Relaxed structures from a DFT study of interstitial H in amorphous InGaZnO4

They can include metastable forms and reference structures, such as a clean host or a free molecule. Learned potentials proposed many of the starting structures, and made any amorphous part.

A periodic cell (Ga24HIn24O96Zn24, charge -1), relaxed in r2SCAN:
169
Lattice="12.9229 0 0 0 12.9229 0 0 0 12.9229" pbc="T T T"
O 5.892 0.787 0.106
O 8.586 8.387 0.108
O 9.618 2.749 0.249
Ga 7.121 5.023 0.219
Ga 12.751 10.843 0.257
O 1.501 3.79 0.606
O 8.952 5.471 0.627
O 0.245 6.106 0.637
In 3.887 0.591 0.709
O 11.331 9.841 0.73
O 10.999 0.222 0.934
Ga 9.748 7.11 0.94
O 6.395 10.38 0.937
Ga 3.262 4.176 1.176
In 6.79 8.286 1.179
O 4.741 8.009 1.375
O 3.281 10.799 1.429
O 8.125 12.784 1.486
Ga 0.058 0.733 1.567
O 12.157 2.497 1.672
O 6.974 3.782 1.651
Ga 1.559 6.995 1.677
O 0.392 11.798 1.654
Zn 6.711 1.114 1.815
O 2.061 0.915 1.865
In 9.263 3.883 1.979
Ga 5.093 10.954 2.042
In 0.07 4.552 2.135
H 2.478 9.443 2.117
O 2.82 5.728 2.271
Ga 9.744 12.917 2.269
O 4.924 12.744 2.426
O 10.411 7.704 2.519
Zn 10.973 9.574 2.62
Zn 2.138 11.951 2.566
O 3.674 3.272 2.747
O 2.313 8.686 2.744
O 7.26 7.169 2.819
O 11.032 4.573 2.97
Ga 4.194 8.329 3.04
O 0.358 6.589 3.141
O 10.383 11.471 3.253
O 9.639 1.502 3.383
O 12.759 0.779 3.537
Ga 6.739 3.649 3.525
O 4.968 9.925 3.546
O 6.543 1.778 3.638
In 2.107 2.16 3.662
In 11.498 2.471 3.823
Zn 3.804 5.02 3.809
Zn 11.26 6.462 3.776
O 0.566 3.505 3.931
O 8.47 4.233 3.885
O 12.335 9.781 4.113
Zn 5.076 0.586 4.278
O 5.68 4.892 4.283
Ga 6.405 6.604 4.282
O 1.697 11.345 4.295
Zn 1.364 9.448 4.364
O 4.631 7.32 4.451
In 12.43 11.928 4.51
Zn 8.2 1.286 4.741
O 8.041 9.789 4.7
O 3.274 0.999 4.803
Zn 9.252 11.255 4.815
Zn 1.042 6.379 4.929
Zn 6.117 10.227 5.049
O 2.789 5.524 5.424
O 10.344 7.619 5.393
Zn 9.248 3.96 5.62
O 12.283 5.71 5.607
Ga 8.624 8.314 5.62
O 5.104 12.037 5.57
O 1.685 8.09 5.68
Zn 11.588 9.039 5.694
O 11.076 2.943 5.848
O 7.203 7.152 5.839
O 8.138 12.557 5.827
O 7.801 2.702 5.966
Zn 12.888 3.916 5.987
Zn 3.503 7.35 5.993
O 10.873 11.718 6.024
In 2.78 12.272 5.966
O 1.742 3.027 6.399
O 0.639 12.812 6.379
Ga 2.878 4.391 6.857
Zn 10.931 6.245 6.855
Zn 6.458 12.037 6.943
O 5.953 9.853 6.955
O 2.553 10.493 6.978
O 4.541 3.788 7.334
Zn 1.299 9.107 7.339
O 12.336 9.612 7.341
O 9.645 4.842 7.354
O 8.712 8.76 7.437
In 9.386 12.42 7.566
In 1.006 1.588 7.75
Ga 7.615 2.202 7.676
Zn 4.187 9.921 7.689
In 12.358 11.717 7.727
O 4.142 7.799 7.758
In 6.65 8.08 7.832
O 2.966 0.623 7.85
O 6.226 0.985 7.918
In 10.814 2.821 8.112
O 12.757 3.52 8.131
O 9.245 1.469 8.155
O 2.27 5.458 8.266
In 4.442 2.011 8.378
O 11.328 7.207 8.443
O 12.033 0.884 8.512
Zn 5.709 4.713 8.645
In 10.396 9.11 8.623
O 6.895 6.209 8.72
O 7.598 11.818 8.653
O 7.349 3.608 8.798
O 10.534 11.235 8.814
Ga 8.521 5.068 8.856
Ga 2.96 7.051 8.967
O 1.436 8.133 9.076
Zn 0.807 4.643 9.268
O 4.191 10.922 9.365
O 0.876 11.725 9.443
Ga 12.689 7.507 9.624
In 2.916 12.538 9.812
Ga 6.464 12.915 9.753
O 9.982 3.782 9.879
O 6.322 8.755 9.906
O 1.557 1.427 10.034
O 4.751 0.815 10.117
O 4.678 3.636 10.055
Zn 8.202 10.752 10.193
O 8.99 6.123 10.298
O 9.061 9.038 10.298
O 11.907 9.012 10.37
In 12.606 0.426 10.497
O 12.784 5.904 10.509
Zn 0.422 10.236 10.503
O 3.694 6.601 10.567
Ga 5.249 10.072 10.603
O 7.399 1.237 10.708
O 1.878 4.261 10.946
Ga 3.699 4.819 11.041
In 7.635 7.505 10.981
O 6.452 11.441 11.039
In 8.839 2.589 11.172
In 10.689 5.409 11.223
O 10.653 1.196 11.289
In 5.674 2.302 11.557
O 11.975 11.644 11.644
O 7.142 3.796 11.775
O 4.062 9.395 11.83
In 1.824 2.319 11.929
O 9.094 11.303 11.942
In 10.33 9.213 11.957
O 2.983 12.378 11.999
O 11.98 3.94 12.055
Ga 0.596 5.024 12.155
Ga 10.387 12.51 12.219
O 1.203 9.989 12.275
O 10.831 7.149 12.352
O 0.153 1.238 12.505
O 6.511 6.674 12.547
Ga 2.904 10.615 12.544
O 3.743 2.473 12.678
In 3.515 7.383 12.684
O 4.148 5.143 12.789
Ga 11.4 2.319 12.853
Zn 7.299 11.838 12.878

A periodic cell (Ga24HIn24O96Zn24, charge -1), relaxed in HSE06:
169
Lattice="12.9229 0 0 0 12.9229 0 0 0 12.9229" pbc="T T T"
O 5.87 0.835 0.108
O 8.589 8.391 0.105
Ga 7.141 5.02 0.218
Ga 12.764 10.839 0.233
O 9.623 2.757 0.259
O 1.491 3.797 0.611
O 8.96 5.478 0.644
In 3.883 0.603 0.693
O 0.228 6.09 0.653
O 11.351 9.831 0.704
O 11.001 0.214 0.937
Ga 9.756 7.114 0.928
O 6.398 10.36 0.955
Ga 3.246 4.195 1.18
In 6.791 8.27 1.181
O 4.748 7.993 1.369
O 3.277 10.775 1.43
O 8.132 12.785 1.474
Ga 0.045 0.725 1.561
O 0.403 11.801 1.617
O 12.156 2.49 1.669
O 6.996 3.795 1.654
Ga 1.558 6.981 1.669
Zn 6.717 1.111 1.802
O 2.06 0.91 1.859
In 9.275 3.896 1.979
Ga 5.085 10.941 2.039
In 0.074 4.539 2.146
H 2.49 9.431 2.117
O 2.814 5.724 2.285
Ga 9.747 12.909 2.268
O 4.908 12.732 2.403
O 10.423 7.707 2.5
Zn 10.974 9.586 2.603
Zn 2.13 11.942 2.553
O 3.665 3.277 2.738
O 2.325 8.683 2.748
O 7.253 7.198 2.837
O 11.042 4.56 2.97
Ga 4.201 8.318 3.031
O 0.363 6.573 3.142
O 10.359 11.454 3.241
O 9.651 1.476 3.395
O 12.726 0.751 3.522
Ga 6.754 3.645 3.519
O 4.977 9.91 3.538
O 6.538 1.777 3.628
In 2.12 2.15 3.63
In 11.499 2.452 3.818
Zn 3.809 5.015 3.82
Zn 11.271 6.463 3.757
O 0.571 3.466 3.919
O 8.488 4.201 3.88
O 12.334 9.799 4.113
Zn 5.06 0.575 4.259
O 5.695 4.893 4.265
Ga 6.401 6.609 4.288
Zn 1.366 9.455 4.348
O 1.69 11.359 4.295
O 4.625 7.313 4.447
In 12.436 11.93 4.531
Zn 8.195 1.292 4.738
O 8.045 9.794 4.727
O 3.258 0.998 4.799
Zn 9.251 11.263 4.815
Zn 1.041 6.381 4.937
Zn 6.112 10.221 5.057
O 2.788 5.513 5.438
O 10.35 7.628 5.39
Zn 9.26 3.936 5.626
O 12.292 5.7 5.621
Ga 8.628 8.313 5.623
O 5.107 12.038 5.566
O 1.676 8.1 5.674
Zn 11.601 9.043 5.692
O 11.08 2.928 5.84
O 7.206 7.162 5.835
O 8.146 12.563 5.835
O 7.798 2.7 5.969
Zn 12.875 3.897 5.99
Zn 3.492 7.349 5.992
O 10.881 11.738 6.023
In 2.769 12.279 5.968
O 1.72 3.03 6.439
O 0.638 12.812 6.395
Ga 2.862 4.388 6.873
Zn 10.93 6.249 6.852
Zn 6.461 12.061 6.94
O 5.953 9.843 6.968
O 2.571 10.502 6.964
Zn 1.306 9.123 7.333
O 12.342 9.635 7.338
O 4.514 3.772 7.354
O 9.651 4.837 7.363
O 8.723 8.745 7.442
In 9.386 12.433 7.56
Ga 7.617 2.205 7.678
Zn 4.189 9.92 7.71
In 12.352 11.726 7.734
In 1.002 1.58 7.766
O 4.106 7.805 7.764
In 6.672 8.09 7.837
O 2.961 0.628 7.864
O 6.228 0.995 7.921
O 9.255 1.476 8.132
In 10.806 2.828 8.131
O 12.738 3.502 8.158
O 2.259 5.459 8.278
In 4.445 1.998 8.377
O 11.328 7.231 8.433
O 12.04 0.875 8.53
Zn 5.701 4.703 8.644
In 10.395 9.117 8.622
O 6.885 6.207 8.673
O 7.605 11.841 8.661
O 7.347 3.615 8.785
Ga 8.498 5.082 8.836
O 10.52 11.233 8.788
Ga 2.94 7.055 8.974
O 1.42 8.139 9.075
Zn 0.794 4.644 9.273
O 4.187 10.919 9.389
O 0.884 11.733 9.44
Ga 12.678 7.516 9.623
In 2.922 12.542 9.821
Ga 6.473 12.921 9.771
O 9.969 3.772 9.896
O 6.339 8.747 9.917
O 1.56 1.422 10.049
O 4.758 0.817 10.109
O 4.669 3.648 10.071
Zn 8.224 10.769 10.191
O 8.971 6.12 10.287
O 9.074 9.046 10.301
O 11.906 9.022 10.367
In 12.618 0.43 10.503
O 12.765 5.912 10.504
Zn 0.44 10.23 10.486
O 3.658 6.605 10.579
Ga 5.262 10.067 10.608
O 7.394 1.262 10.703
O 1.858 4.271 10.96
In 7.66 7.521 11.002
O 6.467 11.435 11.044
Ga 3.681 4.825 11.051
In 8.836 2.592 11.196
In 10.68 5.408 11.194
O 10.656 1.201 11.3
In 5.665 2.316 11.552
O 11.988 11.659 11.636
O 7.144 3.788 11.786
O 4.078 9.393 11.837
In 1.809 2.337 11.931
O 9.12 11.303 11.94
O 11.963 3.952 12.049
In 10.341 9.205 11.95
O 3.009 12.367 12.002
Ga 0.573 5.031 12.161
Ga 10.406 12.514 12.22
O 10.812 7.14 12.325
O 1.219 9.998 12.255
O 0.151 1.252 12.499
Ga 2.918 10.61 12.544
O 6.545 6.67 12.551
O 3.719 2.471 12.658
In 3.487 7.395 12.693
O 4.13 5.149 12.792
Ga 11.401 2.329 12.851
Zn 7.34 11.78 12.896

A periodic cell (Ga24HIn24O96Zn24, charge -1), relaxed in r2SCAN:
169
Lattice="12.9229 0 0 0 12.9229 0 0 0 12.9229" pbc="T T T"
O 5.838 0.708 0.074
O 2.043 7.368 0.089
O 8.567 8.309 0.077
O 9.602 2.757 0.208
Ga 7.023 4.994 0.208
Ga 12.769 10.771 0.246
O 8.823 5.453 0.646
In 3.819 0.472 0.665
O 1.558 3.73 0.697
O 11.36 9.75 0.716
O 10.996 0.173 0.928
Ga 9.709 7.033 0.955
O 6.503 10.457 0.987
Ga 3.315 4.134 1.172
In 6.877 8.422 1.321
O 3.451 11.086 1.284
O 4.808 8.082 1.386
O 8.108 12.885 1.429
Ga 0.046 0.678 1.549
O 12.121 2.449 1.64
O 0.389 11.734 1.634
O 6.877 3.771 1.654
Zn 6.631 1.138 1.819
O 2.037 0.845 1.868
Ga 1.726 7.044 1.927
In 9.189 3.824 1.959
In 0.006 4.501 2.029
Ga 5.191 11.081 2.057
O 3.023 5.777 2.185
Ga 9.712 12.917 2.245
O 10.382 7.668 2.515
Zn 2.126 11.811 2.533
O 5.003 12.854 2.464
Zn 10.943 9.555 2.61
O 3.683 3.274 2.778
O 2.279 8.604 2.763
O 10.974 4.544 2.908
O 7.308 7.195 2.862
O 0.329 6.464 2.99
Ga 4.093 8.466 2.997
O 10.319 11.444 3.214
O 9.607 1.511 3.356
O 12.711 0.738 3.508
Ga 6.693 3.685 3.547
O 4.966 10.009 3.507
In 2.082 2.137 3.604
O 6.517 1.825 3.666
In 11.478 2.446 3.792
Zn 3.782 5.007 3.818
Zn 11.122 6.377 3.78
O 0.528 3.487 3.873
O 8.439 4.246 3.868
O 12.293 9.762 4.094
Zn 5.044 0.638 4.316
O 5.653 4.954 4.294
Ga 6.339 6.677 4.282
Zn 1.337 9.403 4.257
O 1.672 11.313 4.286
O 4.615 7.454 4.422
In 12.422 11.903 4.511
Zn 8.168 1.299 4.723
O 7.996 9.788 4.686
O 3.23 1.022 4.82
Zn 9.214 11.255 4.789
Zn 0.966 6.37 4.877
Zn 6.068 10.227 5.054
O 2.734 5.537 5.396
O 10.297 7.615 5.383
O 12.2 5.696 5.51
Zn 9.231 3.958 5.6
Ga 8.586 8.325 5.621
O 5.061 12.05 5.585
O 1.583 8.066 5.659
Zn 11.578 9.01 5.682
O 11.051 2.938 5.821
O 7.167 7.162 5.846
O 8.11 12.562 5.802
Zn 12.855 3.906 5.942
Zn 3.439 7.384 5.927
In 2.751 12.262 5.944
O 7.788 2.712 5.963
O 10.842 11.71 6.005
O 1.697 3.044 6.378
O 0.61 12.804 6.362
Ga 2.834 4.403 6.845
Zn 10.889 6.232 6.827
Zn 6.438 12.037 6.929
O 5.93 9.845 6.955
O 2.524 10.48 6.96
O 4.503 3.792 7.308
O 9.617 4.833 7.348
Zn 1.267 9.101 7.314
O 12.302 9.613 7.333
O 8.681 8.762 7.439
In 9.366 12.416 7.535
In 0.98 1.601 7.734
Ga 7.599 2.201 7.667
O 4.107 7.772 7.713
Zn 4.156 9.9 7.661
In 12.33 11.718 7.716
O 2.932 0.62 7.829
In 6.615 8.054 7.818
O 6.211 0.983 7.898
O 9.226 1.458 8.143
In 10.795 2.808 8.094
O 12.723 3.541 8.117
O 2.234 5.42 8.297
In 4.416 2.003 8.351
O 11.314 7.212 8.394
O 12.015 0.878 8.499
Zn 5.677 4.695 8.632
In 10.379 9.107 8.601
O 7.591 11.808 8.633
O 6.88 6.186 8.719
O 7.317 3.589 8.806
O 10.498 11.231 8.811
Ga 8.495 5.05 8.859
Ga 2.945 7.024 8.939
O 1.432 8.122 9.062
Zn 0.756 4.601 9.342
O 4.161 10.884 9.344
O 0.845 11.708 9.422
Ga 12.677 7.487 9.578
Ga 6.451 12.904 9.721
In 2.888 12.525 9.767
O 9.935 3.756 9.858
O 6.286 8.695 9.9
O 1.53 1.454 10.017
O 4.624 3.582 10.02
O 4.737 0.779 10.079
Zn 8.265 10.788 10.186
O 8.975 6.098 10.322
O 9.065 9.026 10.301
O 11.903 8.977 10.371
In 12.608 0.416 10.488
O 12.73 5.919 10.509
O 3.763 6.533 10.505
Zn 0.408 10.223 10.492
Ga 5.265 10.072 10.551
O 7.376 1.199 10.722
O 1.8 4.31 11.027
Ga 3.612 4.748 10.989
In 7.644 7.509 10.975
O 6.464 11.421 11.004
In 8.797 2.57 11.16
In 10.701 5.347 11.187
O 10.643 1.151 11.278
In 5.615 2.25 11.549
O 12.008 11.594 11.644
O 7.074 3.767 11.771
O 4.131 9.333 11.811
In 1.754 2.362 11.935
O 9.1 11.273 11.948
O 2.91 12.291 11.886
O 12.011 3.863 11.974
In 10.347 9.128 11.956
Ga 10.408 12.463 12.212
Ga 0.503 5.172 12.34
O 1.237 9.874 12.276
O 10.877 7.042 12.428
O 0.146 1.189 12.502
O 6.402 6.698 12.517
In 4.23 7.241 12.514
Ga 2.95 10.554 12.511
O 3.709 2.4 12.666
O 4.204 5.05 12.724
H 1.619 8.195 12.682
Ga 11.383 2.285 12.817
Zn 7.282 11.94 12.823

A periodic cell (Ga24HIn24O96Zn24, charge -1), relaxed in HSE06:
169
Lattice="12.9229 0 0 0 12.9229 0 0 0 12.9229" pbc="T T T"
O 5.834 0.706 0.069
O 2.069 7.411 0.116
O 8.559 8.314 0.074
O 9.59 2.753 0.216
Ga 7.027 4.996 0.194
Ga 12.778 10.767 0.221
In 3.822 0.462 0.642
O 8.827 5.465 0.63
O 11.376 9.739 0.687
O 1.603 3.615 0.818
O 10.997 0.151 0.927
Ga 9.714 7.042 0.936
O 6.499 10.449 1
Ga 3.316 4.161 1.213
In 6.881 8.429 1.33
O 3.45 11.07 1.282
O 4.825 8.058 1.389
O 8.118 12.876 1.422
Ga 0.027 0.666 1.539
O 12.105 2.434 1.629
O 6.893 3.808 1.65
O 0.402 11.734 1.595
Zn 6.631 1.102 1.819
O 2.045 0.828 1.856
In 9.201 3.853 1.94
Ga 1.731 7.038 1.931
In 0.029 4.471 2.007
Ga 5.178 11.068 2.059
O 3.029 5.785 2.217
Ga 9.718 12.9 2.243
O 10.404 7.664 2.488
Zn 2.118 11.815 2.524
O 4.993 12.841 2.45
Zn 10.949 9.565 2.592
O 3.729 3.291 2.802
O 2.291 8.585 2.783
O 10.996 4.533 2.877
O 7.314 7.232 2.877
O 0.343 6.433 2.984
Ga 4.103 8.444 2.996
O 10.284 11.411 3.194
O 9.626 1.468 3.374
O 12.669 0.703 3.483
In 2.115 2.147 3.541
Ga 6.709 3.683 3.53
O 4.976 9.987 3.501
O 6.515 1.826 3.653
Zn 11.16 6.369 3.745
In 11.479 2.428 3.773
O 8.465 4.205 3.85
O 0.534 3.443 3.857
Zn 3.811 5.019 3.852
O 12.299 9.786 4.093
Zn 5.023 0.64 4.302
O 5.692 4.96 4.288
Ga 6.352 6.686 4.288
Zn 1.343 9.414 4.254
O 1.671 11.326 4.286
O 4.616 7.436 4.426
In 12.439 11.91 4.539
Zn 8.168 1.307 4.713
O 7.996 9.797 4.715
O 3.204 1.023 4.803
Zn 9.211 11.265 4.784
Zn 0.97 6.369 4.88
Zn 6.06 10.224 5.064
O 2.732 5.527 5.422
O 10.307 7.634 5.38
O 12.204 5.687 5.508
Zn 9.245 3.933 5.597
Ga 8.596 8.332 5.624
O 5.059 12.057 5.582
O 1.574 8.07 5.657
Zn 11.589 9.027 5.68
O 11.059 2.927 5.804
O 7.179 7.177 5.845
O 8.117 12.57 5.806
Zn 12.845 3.885 5.922
Zn 3.431 7.381 5.933
In 2.74 12.276 5.944
O 7.787 2.712 5.96
O 10.851 11.726 6.004
O 1.668 3.05 6.426
O 0.608 12.804 6.38
Zn 10.887 6.242 6.815
Ga 2.811 4.399 6.874
O 2.537 10.489 6.94
Zn 6.442 12.068 6.918
O 5.92 9.833 6.965
O 4.473 3.777 7.326
O 9.622 4.832 7.35
Zn 1.274 9.115 7.311
O 12.309 9.637 7.334
O 8.691 8.756 7.444
In 9.369 12.43 7.523
Ga 7.599 2.207 7.66
O 4.064 7.774 7.728
Zn 4.149 9.896 7.683
In 12.325 11.728 7.728
O 2.924 0.633 7.846
In 0.972 1.598 7.759
In 6.639 8.067 7.819
O 6.21 0.998 7.898
O 9.235 1.469 8.112
In 10.786 2.819 8.107
O 12.701 3.523 8.158
O 2.222 5.408 8.331
In 4.416 1.998 8.358
O 11.312 7.236 8.378
O 12.022 0.869 8.518
Zn 5.66 4.688 8.635
In 10.378 9.116 8.599
O 7.599 11.832 8.627
O 6.862 6.184 8.665
O 7.307 3.597 8.786
Ga 8.466 5.063 8.83
O 10.482 11.23 8.785
Ga 2.925 7.019 8.958
O 1.414 8.118 9.062
Zn 0.744 4.585 9.375
O 4.141 10.874 9.369
O 0.852 11.719 9.423
Ga 12.662 7.495 9.572
Ga 6.462 12.91 9.723
In 2.891 12.534 9.778
O 9.906 3.75 9.867
O 6.302 8.691 9.903
O 1.532 1.462 10.047
O 4.606 3.589 10.036
O 4.747 0.774 10.066
Zn 8.284 10.806 10.177
O 8.942 6.1 10.302
O 9.074 9.033 10.303
O 11.9 8.988 10.364
In 12.624 0.428 10.498
O 12.698 5.929 10.505
O 3.733 6.524 10.526
Ga 5.276 10.069 10.548
Zn 0.42 10.223 10.48
O 7.373 1.218 10.711
Ga 3.587 4.74 11.016
In 7.656 7.528 10.992
O 6.476 11.417 10.991
O 1.771 4.32 11.085
In 8.786 2.574 11.178
In 10.664 5.348 11.158
O 10.645 1.157 11.286
In 5.607 2.242 11.545
O 12.022 11.608 11.632
O 7.063 3.751 11.778
O 4.159 9.328 11.822
In 10.351 9.128 11.946
O 9.117 11.281 11.938
O 2.936 12.274 11.883
In 1.741 2.385 11.98
O 11.964 3.886 11.973
Ga 10.423 12.467 12.207
Ga 0.428 5.239 12.343
O 1.253 9.876 12.261
O 10.849 7.043 12.39
O 0.135 1.205 12.498
O 6.404 6.689 12.499
In 4.237 7.238 12.517
Ga 2.966 10.542 12.507
O 3.711 2.365 12.624
O 4.185 5.05 12.743
H 1.648 8.236 12.71
Ga 11.372 2.298 12.809
Zn 7.294 11.918 12.828
